Relaxed structures from a DFT study of these cases:
- off-center Ar on Cu's site in CuAl2 (I4/mcm)
- Ar on Al's site in CuAl2 (I4/mcm)

They can include metastable forms and reference structures, such as a clean host or a free molecule. Learned potentials proposed many of the starting structures, and made any amorphous part.

A periodic cell (Al128ArCu63), relaxed in r2SCAN:
192
Lattice="-12.0028 0 -9.6007 0 12.0028 -9.6007 12.0028 0 -9.6007" pbc="T T T"
Cu -0.044 11.936 -27.496
Al 0.947 9.916 -26.319
Al -2.08 11.038 -26.345
Cu 0.003 11.996 -25.129
Al 0.955 8.055 -23.99
Al -0.962 9.953 -23.969
Al -3.947 11.046 -23.998
Al 2.055 11.04 -23.967
Cu -0.009 6.02 -22.805
Cu -3.013 9.007 -22.795
Cu 3.005 8.997 -22.778
Cu 0.004 12.001 -22.766
Cu 6.006 11.995 -22.803
Al 2.043 6.964 -21.592
Al -0.97 8.069 -21.603
Al -5.054 9.954 -21.606
Al 0.959 9.956 -21.583
Al -2.051 11.046 -21.589
Al 3.963 11.045 -21.597
Al 0.991 4.035 -21.549
Cu -0.007 6.066 -20.399
Cu -3.018 9 -20.401
Cu 3.012 9.004 -20.392
Cu -6.009 12 -20.403
Cu 6.014 12.001 -20.411
Al -1.078 4.076 -19.281
Al -3.951 5.026 -19.224
Al 2.088 5.117 -19.16
Al -2.054 6.96 -19.199
Al 3.992 6.987 -19.196
Al -5.052 8.038 -19.196
Al 6.956 8.038 -19.205
Al 0.963 8.067 -19.188
Al -6.966 9.934 -19.164
Al -0.964 9.958 -19.217
Al 5.05 9.957 -19.199
Al 7.947 10.923 -19.203
Al -3.968 11.043 -19.206
Al 2.045 11.048 -19.208
Al -9.914 10.885 -19.027
Al 0.948 2.595 -18.719
Cu -3.009 3.019 -18.009
Cu 3.124 3.021 -17.957
Cu -5.984 5.99 -17.998
Cu 0.005 6.016 -17.987
Cu 6.008 6.011 -18.005
Cu -3.008 8.998 -18.011
Cu 3.006 9.011 -17.998
Cu 8.993 8.983 -17.992
Cu -6.022 11.993 -18.009
Cu -8.978 8.913 -17.943
Al 2.048 0.919 -16.791
Al -3.988 0.971 -16.772
Al -0.912 2.061 -16.778
Al -5.035 3.957 -16.802
Al -2.037 5.056 -16.794
Al 3.969 5.069 -16.775
Al -3.954 6.949 -16.804
Al 2.049 6.973 -16.783
Al 8.035 6.96 -16.798
Al -6.945 8.019 -16.774
Al 5.043 8.044 -16.795
Al 11.034 8.049 -16.811
Al -0.964 8.061 -16.798
Al -5.048 9.947 -16.806
Al 6.941 9.939 -16.785
Al 0.954 9.957 -16.83
Al -8.047 11.018 -16.764
Al -2.056 11.042 -16.834
Al 3.951 11.049 -16.81
Al 1.017 4.081 -16.605
Cu -2.976 3.003 -15.609
Cu 3.021 2.991 -15.567
Cu -5.998 5.986 -15.6
Cu -0.006 6.049 -15.572
Cu 5.995 5.995 -15.602
Cu -8.99 8.974 -15.56
Cu -3.011 8.992 -15.617
Cu 3.005 9.003 -15.6
Cu 8.994 8.992 -15.592
Cu -6.001 11.975 -15.603
Cu 6.015 11.995 -15.612
Al -0.955 9.945 -14.455
Al 2.061 11.048 -14.454
Al 3.962 0.946 -14.386
Al -2.038 0.955 -14.384
Al 0.967 2.039 -14.376
Al 6.919 2.024 -14.439
Al -5.041 2.056 -14.403
Al -6.955 3.959 -14.407
Al -0.947 3.968 -14.385
Al 5.042 3.965 -14.383
Al -3.954 5.04 -14.405
Al -9.977 5.06 -14.411
Al 8.021 5.071 -14.443
Al -8.044 6.939 -14.379
Al -2.053 6.949 -14.4
Al 3.97 6.969 -14.396
Al 9.95 6.967 -14.404
Al -5.043 8.033 -14.412
Al 6.958 8.037 -14.402
Al 0.963 8.063 -14.374
Al -6.954 9.943 -14.386
Al 5.058 9.945 -14.414
Al -3.954 11.032 -14.406
Al 2.083 5.076 -14.324
Cu 8.868 3.039 -13.283
Cu 0.001 11.982 -13.29
Cu -5.992 0.001 -13.208
Cu -2.994 3.002 -13.212
Cu 3.007 2.996 -13.18
Cu -9.003 3.057 -13.21
Cu -6 6.001 -13.203
Cu 0.001 6 -13.185
Cu 5.995 6.008 -13.198
Cu -3.003 8.974 -13.222
Cu 3.013 8.983 -13.199
Al 9.921 5.079 -12.062
Al -1.993 10.962 -12.056
Al 8.106 0.908 -12.026
Al -3.96 0.959 -12.01
Al 2.054 0.953 -11.984
Al -0.956 2.049 -12
Al 5.048 2.036 -11.999
Al -6.944 2.062 -12.004
Al -5.036 3.967 -12.012
Al 0.957 3.956 -11.989
Al 6.938 3.958 -12.006
Al -2.044 5.047 -12.002
Al 3.961 5.046 -11.985
Al -8.043 5.056 -11.992
Al -3.959 6.945 -12.012
Al 2.038 6.959 -11.979
Al 8.026 6.969 -12
Al -6.946 8.047 -12.001
Al -0.961 8.047 -12.005
Al 5.045 8.03 -11.987
Al 0.962 9.95 -12.036
Al -5.03 9.951 -12.021
Al 4.04 10.911 -11.958
Cu -0.001 0.004 -10.802
Cu 9.04 2.932 -10.849
Cu -9.014 2.993 -10.78
Cu -3.004 3.001 -10.82
Cu 3.005 3.001 -10.795
Cu -5.998 6.005 -10.807
Cu -0.001 6.01 -10.794
Cu 6.01 5.992 -10.796
Cu -3.003 8.976 -10.809
Cu 2.993 8.961 -10.771
Al -8.113 0.906 -9.626
Al -2.06 0.952 -9.626
Al 3.957 0.958 -9.605
Al -5.051 2.035 -9.618
Al 0.956 2.05 -9.611
Al 6.96 2.041 -9.63
Al -6.93 3.968 -9.609
Al -0.959 3.955 -9.614
Al 5.051 3.952 -9.603
Al -3.958 5.049 -9.619
Al 2.042 5.044 -9.599
Al 3.972 6.924 -9.579
Al -2.039 6.963 -9.607
Al 0.943 8.054 -9.571
Al -0.981 9.988 -9.585
Al 9.711 0.843 -9.363
Cu -0.01 0.001 -8.437
Cu 5.977 0 -8.405
Cu -3.012 2.999 -8.436
Cu 2.997 3.003 -8.405
Cu -0.003 5.994 -8.403
Al -2.073 5.059 -7.254
Al -3.969 0.947 -7.229
Al 2.036 0.961 -7.223
Al -6.937 2.013 -7.182
Al -0.969 2.045 -7.243
Al 5.056 2.067 -7.235
Al -5.06 3.959 -7.234
Al 0.946 3.961 -7.214
Al 3.972 5.031 -7.207
Al 2.047 6.922 -7.173
Cu -0.003 -0.001 -6.072
Cu -3.03 2.997 -6.056
Cu 2.984 3.013 -6.011
Cu -0.011 6.024 -6.012
Al -2.071 0.917 -4.868
Al 4.019 0.983 -4.919
Al -1.014 4.038 -4.926
Al 0.906 2.076 -4.832
Al 2.411 0.862 -2.81
Al -1.028 2.383 -2.821
Ar 0.332 0.864 -1.145

A periodic cell (Al127ArCu64), relaxed in r2SCAN:
192
Lattice="-12.0028 0 -9.6007 0 12.0028 -9.6007 12.0028 0 -9.6007" pbc="T T T"
Al 0.956 9.958 -26.376
Al -2.06 11.063 -26.358
Al 0.963 8.05 -23.989
Al -0.952 9.965 -23.989
Al 2.04 11.042 -23.985
Al -3.95 11.052 -23.993
Cu 0.001 6.007 -22.794
Cu -2.995 9.003 -22.794
Cu 3.007 8.998 -22.799
Cu -6.003 12.001 -22.801
Cu 5.985 11.997 -22.804
Al 2.055 6.952 -21.602
Al -0.946 8.056 -21.602
Al -5.037 9.965 -21.602
Al 0.965 9.967 -21.602
Al 3.951 11.04 -21.602
Al -2.05 11.057 -21.602
Cu 0.001 6.007 -20.409
Cu -2.995 9.003 -20.409
Cu 3.007 8.998 -20.405
Cu -6.003 12.001 -20.402
Cu 5.985 11.997 -20.399
Al 0.96 2.079 -19.171
Al -0.97 3.968 -19.202
Al -3.961 5.041 -19.199
Al 2.05 5.052 -19.21
Al -2.047 6.955 -19.21
Al 3.966 6.962 -19.209
Al -5.034 8.033 -19.202
Al 0.963 8.05 -19.215
Al 6.961 8.044 -19.195
Al -6.923 9.962 -19.171
Al -0.952 9.965 -19.215
Al 5.048 9.951 -19.204
Al 2.04 11.042 -19.218
Al 8.032 11.043 -19.19
Al -3.95 11.052 -19.21
Al -9.886 11.119 -19.119
Cu 0.006 0.007 -17.997
Cu -3.006 3.01 -17.997
Cu 3.009 3.015 -17.998
Cu -5.992 5.996 -17.997
Cu 0.001 6.005 -18.023
Cu 5.999 6.001 -18.001
Cu -8.995 9.008 -17.997
Cu -2.997 9.003 -18.023
Cu 3.005 9.006 -18.008
Cu 8.969 9.005 -17.965
Al -3.958 0.964 -16.803
Al 2.046 0.963 -16.792
Al -0.961 2.045 -16.796
Al 5.056 2.056 -16.796
Al 0.956 3.946 -16.822
Al -5.044 3.958 -16.798
Al -8.038 5.044 -16.803
Al -2.049 5.044 -16.813
Al 3.964 5.044 -16.8
Al -9.941 6.942 -16.757
Al 2.061 6.942 -16.845
Al -3.958 6.953 -16.813
Al 8.045 6.953 -16.79
Al -6.957 8.041 -16.796
Al 5.046 8.041 -16.806
Al -0.95 8.052 -16.83
Al 11.053 8.052 -16.772
Al -5.057 9.958 -16.822
Al 0.956 9.958 -16.828
Al 6.946 9.958 -16.781
Al -8.039 11.049 -16.792
Al 3.963 11.049 -16.81
Al -2.06 11.063 -16.845
Cu 0.004 0.004 -15.595
Cu -3.001 2.998 -15.602
Cu 3.001 2.997 -15.602
Cu -6.004 6.001 -15.602
Cu 0.003 5.969 -15.637
Cu 6.011 5.996 -15.605
Cu -8.998 9.006 -15.595
Cu -3.033 9.005 -15.637
Cu 3.008 9.008 -15.605
Cu 9.006 9.003 -15.579
Al -2.053 6.949 -14.508
Al 0.973 7.996 -14.538
Al -1.006 9.975 -14.538
Al 2.117 11.119 -14.483
Al -2.04 0.965 -14.394
Al 3.952 0.951 -14.405
Al -5.043 2.047 -14.402
Al 0.949 2.047 -14.399
Al 6.95 2.045 -14.404
Al 5.045 3.949 -14.404
Al -6.956 3.96 -14.402
Al -0.958 3.96 -14.407
Al -3.963 5.039 -14.419
Al 2.041 5.031 -14.413
Al 8.042 5.041 -14.404
Al -9.953 5.052 -14.393
Al 3.971 6.919 -14.433
Al -8.037 6.962 -14.394
Al 9.956 6.955 -14.393
Al -5.042 8.044 -14.407
Al 6.969 8.033 -14.4
Al -6.955 9.951 -14.399
Al 5.08 9.962 -14.431
Al -3.971 11.043 -14.413
Cu -0.004 0.006 -13.198
Cu -9.004 3 -13.2
Cu -3.006 3.005 -13.204
Cu 2.995 2.984 -13.203
Cu 8.986 3.013 -13.205
Cu -5.997 5.996 -13.204
Cu 0.022 6.026 -13.217
Cu 6.014 5.986 -13.205
Cu 3.121 8.94 -13.23
Cu -2.977 9.024 -13.217
Al -3.961 0.962 -12.001
Al 2.038 0.95 -12.001
Al 7.991 0.996 -12.001
Al -6.966 2.036 -12.001
Al 5.04 2.039 -12.001
Al -0.949 2.057 -12.001
Al 11.016 2.096 -12.001
Al -5.053 3.949 -12.001
Al 6.948 3.947 -12.001
Al -11.04 3.965 -12.001
Al 0.964 3.972 -12.001
Al -8.04 5.042 -12.001
Al -2.054 5.005 -12.001
Al 3.997 4.991 -12.001
Al 9.96 5.042 -12.001
Al -3.997 6.948 -12.001
Al 2.125 6.878 -12.001
Al 8.043 6.959 -12.001
Al -1.342 7.66 -12.001
Al 5.097 8.015 -12.001
Al -6.945 8.053 -12.001
Ar 0.669 9.671 -12.001
Al -5.03 9.966 -12.001
Al 3.967 11.02 -12.001
Al -2.124 11.127 -12.001
Cu -0.004 0.006 -10.804
Cu -9.004 3 -10.801
Cu -3.006 3.005 -10.798
Cu 2.995 2.984 -10.799
Cu 8.986 3.013 -10.797
Cu -5.997 5.996 -10.798
Cu 0.022 6.026 -10.785
Cu 6.014 5.986 -10.797
Cu 3.121 8.94 -10.771
Cu -2.977 9.024 -10.785
Al -7.998 1.004 -9.584
Al -2.04 0.965 -9.608
Al 3.952 0.951 -9.597
Al 9.919 0.971 -9.569
Al -5.043 2.047 -9.6
Al 0.949 2.047 -9.603
Al 6.95 2.045 -9.597
Al 5.045 3.949 -9.597
Al -6.956 3.96 -9.6
Al -0.958 3.96 -9.594
Al -3.963 5.039 -9.582
Al 2.041 5.031 -9.589
Al 3.971 6.919 -9.569
Al -2.053 6.949 -9.494
Al 0.973 7.996 -9.464
Al -1.006 9.975 -9.464
Cu -5.987 0.009 -8.397
Cu 0.004 0.004 -8.407
Cu 5.997 0 -8.4
Cu -3.001 2.998 -8.4
Cu 3.001 2.997 -8.4
Cu 0.003 5.969 -8.365
Al -3.958 0.964 -7.199
Al 2.046 0.963 -7.21
Al -0.961 2.045 -7.206
Al 5.056 2.056 -7.206
Al 0.956 3.946 -7.18
Al -5.044 3.958 -7.204
Al -2.049 5.044 -7.189
Cu -6.005 0 -6.001
Cu 0.006 0.007 -6.005
Cu 6.016 0.009 -6.004
Cu -3.006 3.01 -6.004
Cu 3.009 3.015 -6.004
Cu 0.001 6.005 -5.979
Al -2.083 0.971 -4.832
Al 4.004 1.004 -4.817
Al 0.96 2.079 -4.83
Al -0.97 3.968 -4.799
Cu -0.062 0.12 -3.63
Al 2.018 0.966 -2.4
Cu -0.062 0.12 -1.171
